Relaxed structures from a DFT study of antisite disorder in PtSi (Pnma); long-range order parameter 0.90, where 1 is ordered and 0 random

They can include metastable forms, forms that only their symmetry keeps from distorting, and reference structures, such as a clean host or a free molecule. Many lattices were held, and may come from another functional. Learned potentials proposed many of the starting structures, and made any amorphous part.

A periodic cell (100 Pt and 100 Si atoms), relaxed in PBEsol with the lattice free:
200
Lattice="5.5739 3.6133 -12.0186 11.1948 7.125 6.0012 5.5968 -14.2974 0.0581" pbc="T T T"
Si 7.364 -0.814 -11.509
Pt 11.142 -9.665 -10.832
Pt 11.141 -6.181 -10.832
Pt 8.348 -2.665 -10.201
Pt 8.491 0.719 -9.961
Pt 8.446 4.431 -9.946
Si 4.815 2.713 -9.679
Si 10.159 -7.963 -9.478
Si 10.176 -4.407 -9.477
Si 10.153 2.719 -9.549
Si 10.336 -0.773 -9.413
Pt 10.308 6.395 -9.417
Si 11.98 4.756 -8.753
Si 12.151 -9.777 -8.488
Si 17.565 -6.42 -8.473
Si 12.166 -6.182 -8.457
Si 6.578 -2.648 -8.532
Si 12.161 -2.6 -8.491
Si 6.607 0.879 -8.538
Pt 13.896 -4.235 -7.955
Pt 14.645 2.672 -8.025
Pt 8.345 -7.999 -7.883
Pt 13.719 -8.039 -7.862
Pt 8.395 -4.453 -7.852
Pt 8.449 -1.034 -7.818
Si 12.426 1.224 -7.807
Pt 8.316 2.64 -7.75
Pt 13.976 6.203 -7.791
Pt 14.019 -0.998 -7.654
Pt 5.56 2.715 -7.283
Pt 10.996 3.08 -7.331
Pt 16.779 -4.471 -7.154
Pt 5.589 -0.858 -7.156
Pt 11.065 -7.999 -7.114
Pt 11.167 -4.424 -7.1
Pt 16.796 -0.904 -7.136
Pt 11.248 -0.812 -7.076
Pt 11.255 6.156 -6.895
Si 9.464 0.891 -6.638
Si 9.384 -9.757 -6.504
Si 9.381 -6.217 -6.487
Si 20.561 -2.704 -6.483
Si 3.777 0.903 -6.514
Si 9.287 4.678 -6.513
Si 14.947 8.001 -6.475
Si 15.008 -2.785 -6.394
Si 9.424 -2.704 -6.433
Si 14.896 0.905 -6.371
Si 14.793 4.378 -6.394
Pt 14.779 -6.232 -6.201
Pt 13.063 2.488 -5.785
Si 13.105 -4.658 -5.583
Si 7.413 -0.888 -5.568
Si 7.379 -7.969 -5.53
Si 13.066 -7.778 -5.522
Si 18.532 -4.498 -5.485
Si 7.399 -4.43 -5.515
Si 18.615 -0.902 -5.523
Si 7.369 2.74 -5.497
Si 18.52 2.699 -5.544
Si 13.022 -0.972 -5.355
Si 13.051 6.247 -5.396
Pt 5.588 -2.674 -4.882
Pt 16.812 0.875 -4.862
Pt 16.764 4.476 -4.899
Pt 11.138 -9.885 -4.801
Pt 5.572 -6.19 -4.844
Pt 11.206 -6.24 -4.819
Pt 11.216 -2.676 -4.777
Pt 16.815 -2.637 -4.808
Pt 10.964 0.907 -4.761
Pt 5.525 0.982 -4.813
Pt 16.696 7.874 -4.825
Pt 11.135 4.504 -4.732
Pt 16.918 -6.283 -4.613
Pt 2.741 0.826 -4.271
Si 8.318 0.909 -4.287
Pt 8.382 -9.768 -4.215
Pt 8.389 -6.23 -4.191
Pt 8.396 -2.642 -4.163
Pt 19.568 0.908 -4.19
Pt 8.297 4.625 -4.197
Pt 13.96 -2.898 -4.064
Pt 19.568 -2.737 -4.133
Pt 14.091 0.712 -3.989
Pt 14.058 4.516 -4.04
Pt 14 8.184 -4.034
Pt 14.064 -5.855 -3.569
Si 4.629 -0.902 -3.578
Si 10.169 -8.039 -3.515
Si 4.603 -4.433 -3.465
Si 15.777 -0.936 -3.456
Si 4.319 2.708 -3.472
Si 15.768 2.66 -3.534
Si 10.202 2.77 -3.49
Si 10.074 6.31 -3.486
Si 10.208 -4.438 -3.411
Si 15.99 -4.423 -3.403
Si 10.253 -0.933 -3.417
Si 15.746 6.21 -3.441
Si 12.19 0.988 -2.606
Si 6.691 -9.763 -2.48
Si 12.151 -9.821 -2.503
Si 12.016 -6.275 -2.522
Si 6.63 -6.22 -2.509
Si 6.626 -2.684 -2.514
Si 17.785 -2.6 -2.468
Si 6.366 0.939 -2.525
Si 17.785 0.932 -2.54
Si 12.18 4.459 -2.545
Si 17.744 -6.347 -2.352
Si 12.127 -2.602 -2.428
Pt 8.267 -0.523 -2.176
Pt 2.81 -0.96 -2.105
Pt 8.354 -4.462 -1.925
Pt 8.392 2.649 -1.891
Pt 8.412 -8.022 -1.825
Si 19.798 -4.473 -1.811
Pt 14.033 -1.043 -1.768
Pt 14.008 2.631 -1.848
Pt 13.954 6.274 -1.815
Pt 13.94 -8.061 -1.721
Si 13.975 -4.543 -1.568
Si 8.478 -11.771 -1.358
Pt 5.554 -0.952 -1.269
Pt 5.539 2.756 -1.272
Pt 5.9 -11.599 -1.158
Pt 11.152 -8.016 -1.21
Pt 5.587 -4.509 -1.164
Pt 11.316 -4.467 -1.155
Pt 11.279 -0.705 -1.193
Pt 11.164 2.728 -1.172
Pt 16.808 2.698 -1.183
Pt 5.669 -7.997 -1.137
Pt 16.891 -4.432 -1.124
Pt 16.789 -0.804 -1.14
Pt 11.136 6.165 -1.115
Si 3.813 -6.225 -0.464
Si 9.37 -6.144 -0.49
Si 9.374 0.859 -0.518
Si 14.96 0.851 -0.492
Si 9.306 4.412 -0.467
Si 14.979 4.442 -0.515
Si 9.305 -9.785 -0.352
Si 15.037 -2.753 -0.445
Si 3.577 -2.561 -0.393
Si 14.982 -6.329 -0.338
Si 3.558 0.559 -0.266
Pt 9.215 -2.297 -0.243
Si 7.479 -4.196 0.366
Pt 1.845 -1.032 0.445
Si 12.988 2.606 0.444
Si 7.283 2.673 0.449
Si 7.409 -7.905 0.543
Si 18.642 -4.506 0.519
Si 7.32 -1.041 0.49
Si 13.009 -0.969 0.534
Si 12.943 6.132 0.476
Si 12.969 -8.057 0.557
Si 12.997 -4.617 0.677
Si 7.49 -11.669 0.875
Pt 5.654 0.798 0.897
Pt 11.274 -9.686 0.988
Pt 5.506 -2.667 1.055
Pt 11.189 0.964 1.117
Pt 11.124 -6.313 1.203
Pt 16.772 -6.261 1.232
Pt 5.569 -6.241 1.223
Pt 11.451 -2.808 1.219
Pt 16.833 -2.654 1.204
Pt 11.118 4.436 1.176
Pt 8.334 -6.006 1.779
Si 9.892 -1.093 1.787
Pt 8.368 0.92 1.81
Pt 13.957 4.327 1.778
Pt 8.309 -9.655 1.897
Pt 14.144 -2.765 1.904
Pt 14.001 0.822 1.851
Pt 8.331 4.382 1.895
Pt 13.965 -6.389 2.009
Pt 8.062 -2.824 2.226
Si 15.831 -0.872 2.532
Si 10.119 6.199 2.497
Si 10.18 -8.137 2.577
Si 15.909 -4.483 2.624
Si 10.151 -4.405 2.551
Si 10.153 2.646 2.552
Si 12.17 0.975 3.413
Si 17.832 -6.39 3.543
Si 12.131 -6.303 3.549
Si 12.24 -2.789 3.495
Si 12.19 4.462 3.49
Pt 14.085 -4.496 4.215
Pt 14.089 -0.905 4.226
Pt 14.005 2.659 4.179
Pt 13.916 -8.161 4.27
Si 11.386 -0.881 4.587
Pt 11.039 6.231 4.718
Pt 11.193 2.696 4.835
Si 15.054 -2.701 5.505

A periodic cell (100 Pt and 100 Si atoms), relaxed in PBEsol with the lattice free:
200
Lattice="-5.5339 3.5887 12.0003 11.1187 -7.1882 6.0283 11.1111 10.783 0.0158" pbc="T T T"
Si 7.313 6.311 0.428
Pt 0.1 0.724 0.905
Pt 5.542 4.455 1.129
Pt 11.101 8.092 1.109
Pt 8.293 4.562 1.733
Pt 8.329 8.037 1.819
Pt 2.759 0.932 1.91
Pt 13.846 7.88 1.917
Si 10.168 2.666 2.429
Si 10.052 6.27 2.406
Si 4.518 2.702 2.531
Si 4.564 6.261 2.51
Si 10.107 9.97 2.459
Si 4.6 -0.844 2.626
Si 0.822 1.137 3.37
Si 11.961 4.348 3.414
Si 6.577 4.474 3.473
Si 6.571 8.056 3.486
Si 11.954 8.256 3.456
Si 6.661 -2.559 3.567
Si 6.532 0.985 3.558
Si 13.505 6.216 3.817
Pt 8.391 2.765 3.891
Pt 2.64 2.889 4.006
Pt 2.754 -1.156 4.056
Pt 8.318 -0.657 4.065
Pt 8.372 9.795 4.136
Pt 13.91 2.76 4.195
Pt 8.316 6.208 4.189
Si 8.351 -4.564 4.314
Pt 11.049 6.325 4.573
Pt 5.498 2.792 4.727
Pt 11.102 -0.7 4.845
Pt 5.575 6.284 4.819
Pt 11.159 10.06 4.841
Pt 5.616 -0.861 4.881
Pt 16.68 2.61 4.909
Pt 11.112 2.669 4.878
Pt 16.883 6.309 4.884
Pt 0.035 2.658 5.159
Si 14.917 4.711 5.408
Si 14.865 0.922 5.529
Si 3.745 4.457 5.484
Si 9.45 8.043 5.479
Si 9.359 11.661 5.515
Pt 9.117 -2.766 5.597
Pt 3.623 0.916 5.597
Si 9.16 1.077 5.631
Si 9.213 4.329 5.63
Si 20.388 4.45 5.617
Si 14.898 8.019 5.587
Pt 13.196 6.335 6.186
Si 1.975 -0.731 6.407
Si 2.025 2.492 6.443
Si 7.393 9.785 6.434
Si 7.472 -0.968 6.457
Si 12.906 -0.825 6.488
Pt 7.556 2.683 6.457
Si 12.93 2.729 6.517
Si 1.781 6.233 6.498
Si 7.355 6.195 6.506
Si 12.829 -4.466 6.572
Si 18.432 2.677 6.552
Si 7.552 -4.308 6.734
Pt 11.306 -2.511 7.051
Pt 5.518 4.53 7.127
Pt 5.578 8.063 7.14
Pt 5.583 -2.628 7.206
Pt 16.653 0.841 7.172
Pt 11.116 0.927 7.201
Pt 11.162 4.484 7.21
Pt 16.498 4.477 7.239
Pt 11.18 8.157 7.174
Pt 5.671 0.807 7.326
Pt 0.017 0.85 7.284
Pt -0.022 4.521 7.26
Si 13.797 4.633 7.732
Pt 13.947 -2.607 7.821
Pt 2.741 4.414 7.819
Pt 8.374 8.023 7.824
Pt 2.784 8.067 7.83
Pt 8.353 11.548 7.799
Pt 13.885 0.92 7.875
Pt 19.359 4.438 7.882
Pt 8.478 4.677 8.048
Pt 13.975 8.285 7.968
Pt 8.461 0.688 8.067
Pt 8.261 -2.528 8.17
Pt 2.748 0.869 8.161
Si 4.617 2.651 8.421
Si 10.16 -0.996 8.546
Si -1.075 2.644 8.536
Si 15.681 2.634 8.539
Si 10.045 2.698 8.471
Si 4.557 6.26 8.47
Si 10.253 6.342 8.476
Si 15.702 6.393 8.542
Si 4.589 9.846 8.478
Si 10.164 9.832 8.55
Pt 10.253 -4.529 8.574
Si 4.565 -0.845 8.598
Si 11.9 -2.89 9.398
Si 6.55 4.491 9.384
Si 6.583 11.518 9.426
Si 12.085 0.842 9.515
Si 6.587 0.893 9.547
Si 12.147 4.447 9.523
Si 0.996 4.453 9.507
Si 17.65 4.491 9.535
Si 6.585 8.03 9.465
Si 12.161 8.103 9.498
Si 6.474 -2.695 9.623
Si 0.932 0.863 9.598
Pt 2.792 6.303 10.111
Pt 2.803 9.896 10.109
Pt 13.911 -0.874 10.206
Pt 8.395 2.723 10.241
Pt 13.913 2.666 10.202
Pt 2.837 2.775 10.205
Pt 13.931 6.312 10.191
Pt 8.445 6.392 10.229
Pt 8.376 9.857 10.167
Pt 8.243 -4.527 10.352
Pt 2.818 -0.893 10.354
Pt 8.375 -0.883 10.389
Si -2.743 2.689 10.373
Pt 5.803 13.351 10.727
Pt -0.003 2.676 10.835
Pt 5.613 2.752 10.789
Pt 5.603 6.234 10.803
Pt 0.015 6.253 10.831
Pt 5.578 9.801 10.819
Pt 11.152 -1.004 10.851
Pt 5.586 -0.895 10.947
Pt 11.155 2.643 10.873
Pt 16.694 2.667 10.855
Pt 16.625 6.249 10.918
Pt 11.202 6.28 10.854
Pt 11.151 9.84 10.944
Si 3.763 8.077 11.444
Si 14.896 0.863 11.542
Si 3.887 0.99 11.53
Si 3.799 4.538 11.491
Si 9.384 4.528 11.51
Si 14.884 4.465 11.523
Si 3.793 11.664 11.484
Si 9.376 -2.775 11.568
Si 9.324 0.927 11.594
Si -1.827 4.523 11.583
Si 9.387 8.115 11.59
Si 14.896 8.078 11.626
Si 9.316 11.638 11.595
Si 1.782 2.747 12.468
Si 12.925 2.681 12.527
Si 7.361 2.764 12.499
Si 1.782 6.308 12.451
Si 7.379 6.276 12.451
Si 12.938 6.318 12.545
Si 7.362 9.791 12.473
Si 7.355 -4.55 12.577
Si 7.388 -0.981 12.582
Si 1.813 -0.864 12.608
Si -3.674 2.628 12.649
Pt 5.599 4.458 13.134
Pt 5.554 8.051 13.079
Pt 5.587 -2.772 13.22
Pt -0.024 0.937 13.234
Pt 11.092 0.877 13.187
Pt 16.691 4.444 13.164
Pt -0.016 4.492 13.174
Pt 11.146 4.464 13.17
Pt 11.139 8.105 13.267
Si 5.502 0.838 13.384
Pt 2.76 4.543 13.744
Pt 2.788 1.021 13.784
Pt 8.346 -2.751 13.923
Pt 8.124 0.92 13.877
Pt 8.38 4.549 13.863
Pt 13.915 4.509 13.857
Pt 8.335 8.013 13.878
Pt 13.899 8.111 13.973
Si 10.103 -0.887 14.532
Si 10.112 2.679 14.494
Si 10.167 6.266 14.549
Si 4.553 -0.96 14.585
Si 4.621 2.73 14.569
Si 15.728 6.231 14.572
Si 10.234 9.917 14.689
Si 6.553 -2.663 15.536
Si 12.105 0.863 15.497
Si 12.132 4.46 15.511
Si 6.598 4.551 15.486
Si 12.115 7.99 15.598
Si 6.512 0.989 15.734
Pt 8.38 -0.892 16.198
Pt 8.357 2.731 16.151
Pt 13.96 6.257 16.212
Pt 5.601 -0.913 16.809
Pt 11.123 2.649 16.832
Si 9.319 0.914 17.524

A periodic cell (100 Pt and 100 Si atoms), relaxed in PBEsol with the lattice free:
200
Lattice="-11.1486 -3.6178 -5.9904 -5.5813 7.2105 12.0091 0.0185 14.3564 -5.9569" pbc="T T T"
Pt -8.532 11.588 -10.087
Si -10.093 4.427 -8.477
Si -10.152 7.982 -8.464
Si -10.24 11.634 -8.4
Pt -8.298 6.265 -7.83
Pt -8.407 9.866 -7.799
Pt -5.556 9.944 -7.16
Pt -11.085 2.63 -7.122
Pt -11.108 6.172 -7.142
Pt -11.217 9.747 -7.146
Pt -11.189 13.413 -7.043
Pt -5.575 13.433 -6.915
Si -7.317 4.498 -6.461
Si -7.338 8.092 -6.493
Si -7.38 11.689 -6.483
Si -13.102 11.528 -6.365
Si -9.293 2.707 -5.501
Si -9.345 6.235 -5.525
Si -9.389 9.785 -5.511
Si -3.771 9.854 -5.515
Si -3.715 13.376 -5.505
Si -9.313 13.608 -5.481
Si -9.34 -0.884 -5.422
Pt -11.189 8.045 -4.856
Pt -11.374 -2.733 -4.766
Pt -11.174 0.863 -4.801
Pt -11.109 4.404 -4.835
Pt -5.55 4.549 -4.76
Pt -5.56 8.13 -4.811
Pt -5.617 11.587 -4.769
Si -11.194 11.721 -4.692
Pt -8.534 11.694 -4.269
Si -2.783 15.138 -4.257
Pt -8.369 7.982 -4.239
Pt -2.788 11.598 -4.15
Pt -8.41 0.967 -4.132
Pt -8.335 4.517 -4.135
Pt -2.781 8.096 -4.104
Pt -13.88 11.883 -3.984
Pt -13.935 15.39 -4.032
Pt -6.437 -0.998 -3.606
Si -6.549 2.654 -3.494
Si -12.096 6.196 -3.501
Si -6.508 6.317 -3.474
Si -12.195 9.868 -3.485
Si -0.862 13.319 -3.478
Si -6.593 13.398 -3.506
Si -12.17 -0.864 -3.412
Si -12.14 2.666 -3.443
Si -0.982 9.841 -3.447
Si -6.545 9.868 -3.39
Si -12.082 13.504 -3.342
Si -4.765 0.601 -2.699
Si -10.2 8.065 -2.553
Si -10.16 0.875 -2.465
Si -10.108 4.439 -2.482
Si -4.573 4.403 -2.451
Si -4.555 8.057 -2.472
Si -10.104 15.255 -2.527
Si -10.119 11.747 -2.382
Si -4.563 11.665 -2.444
Si -4.619 15.269 -2.438
Pt -2.772 13.696 -2.18
Pt -8.53 9.764 -2.12
Pt -8.444 13.602 -2.037
Pt -8.296 6.363 -1.862
Pt -8.457 -0.857 -1.778
Pt -8.299 2.764 -1.811
Pt -2.741 2.796 -1.758
Pt -2.748 6.353 -1.812
Pt -13.926 9.976 -1.766
Si -13.89 6.405 -1.671
Pt -2.717 9.978 -1.75
Pt -13.893 13.568 -1.721
Pt -5.658 13.45 -1.283
Pt -5.5 2.478 -1.204
Pt -11.116 6.228 -1.247
Pt -5.534 6.213 -1.152
Pt -11.092 16.894 -1.205
Pt -11.132 2.664 -1.12
Pt -5.481 9.795 -1.142
Pt -11.172 9.905 -1.146
Pt -5.529 17.052 -1.111
Pt -11.096 13.509 -0.988
Si -1.814 0.853 -0.628
Si -7.314 8.252 -0.562
Si -7.341 0.886 -0.513
Si -7.35 4.542 -0.455
Si -1.772 4.544 -0.462
Si -1.773 8.113 -0.468
Si -7.329 15.206 -0.496
Si -12.979 0.947 -0.42
Si -12.977 4.553 -0.444
Si -13.001 8.17 -0.418
Pt -7.527 11.623 -0.431
Si -12.894 11.726 -0.405
Si -1.975 11.869 -0.387
Si -12.94 15.32 -0.397
Si -9.223 10.086 0.349
Si -9.326 6.602 0.369
Si -9.139 13.211 0.439
Si -3.749 2.65 0.525
Si -9.362 2.784 0.496
Si -3.746 6.267 0.497
Si -14.91 13.458 0.55
Pt -3.603 13.494 0.455
Si -9.242 16.985 0.547
Si -14.898 9.935 0.574
Si -3.745 9.925 0.563
Si -14.986 17.032 0.567
Si -3.745 17.174 0.599
Si -14.919 6.335 0.674
Pt -11.196 8.03 1.022
Pt -5.559 4.429 1.132
Pt -11.045 18.464 1.052
Pt -11.156 0.876 1.158
Pt -5.487 8.068 1.154
Pt -11.118 11.593 1.242
Si -5.427 14.961 1.16
Pt -5.556 0.854 1.252
Pt -11.238 4.545 1.303
Pt -5.473 11.577 1.288
Pt -11.181 15.349 1.284
Si -8.762 4.773 1.632
Pt -8.272 8.315 1.666
Pt -8.337 1.106 1.793
Pt -8.377 15.112 1.808
Pt -14.002 4.484 1.881
Pt -2.786 4.484 1.891
Pt -2.742 8.07 1.855
Pt -13.915 8.168 1.928
Pt -13.898 11.733 1.89
Pt -13.958 15.256 1.913
Pt -8.317 18.722 2.046
Pt -2.695 11.488 2.16
Pt -8.368 11.571 2.166
Si -6.407 6.284 2.433
Si -12.166 2.692 2.533
Si -6.531 2.7 2.501
Si -6.617 13.358 2.534
Si -12.078 13.462 2.528
Si -6.558 16.893 2.47
Si -6.524 9.862 2.566
Si -12.223 17.126 2.583
Si -12.015 6.478 2.725
Si -11.853 9.678 2.68
Si -10.337 19.037 3.367
Si -15.766 4.478 3.525
Si -4.574 4.488 3.5
Si -4.577 8.029 3.497
Si -4.636 11.796 3.5
Si -10.146 15.323 3.525
Si -4.598 15.284 3.511
Si -4.616 18.872 3.541
Pt -10.151 7.925 3.582
Si -15.715 8.07 3.552
Si -10.186 11.72 3.59
Si -10.351 4.566 3.682
Pt -8.28 5.787 3.718
Pt -13.953 2.762 4.226
Pt -8.276 2.78 4.241
Pt -14.057 6.343 4.191
Pt -2.785 6.363 4.199
Pt -13.865 9.905 4.186
Pt -8.307 16.92 4.206
Pt -2.788 2.748 4.265
Pt -8.185 9.777 4.332
Pt -8.324 13.445 4.277
Pt -5.616 6.258 4.829
Pt -5.324 9.918 4.829
Pt -5.543 13.497 4.923
Pt -11.108 13.571 4.899
Pt -5.53 17.043 4.879
Pt -5.584 20.653 4.899
Pt -11.138 10.09 4.961
Pt -11.503 6.108 5.091
Si -7.513 7.834 5.545
Si -7.377 18.786 5.501
Si -12.927 8.115 5.593
Si -7.32 11.636 5.562
Si -7.354 15.239 5.586
Si -13.062 4.463 5.674
Si -7.504 4.619 5.684
Pt -9.157 6.35 6.227
Si -3.851 6.332 6.511
Si -9.26 9.867 6.532
Si -9.345 13.501 6.565
Pt -11.053 8.341 7.039
Pt -5.613 8.078 7.136
Pt -5.577 18.789 7.149
Pt -5.587 4.438 7.169
Pt -5.569 11.652 7.208
Pt -5.571 15.254 7.204
Pt -8.358 11.734 7.906
Pt -8.306 8.184 8.077
Si -6.654 6.279 8.471
Si -6.585 9.878 8.541
Si -6.548 13.472 8.557
Pt -8.388 6.222 10.16
Pt -5.584 9.869 10.897
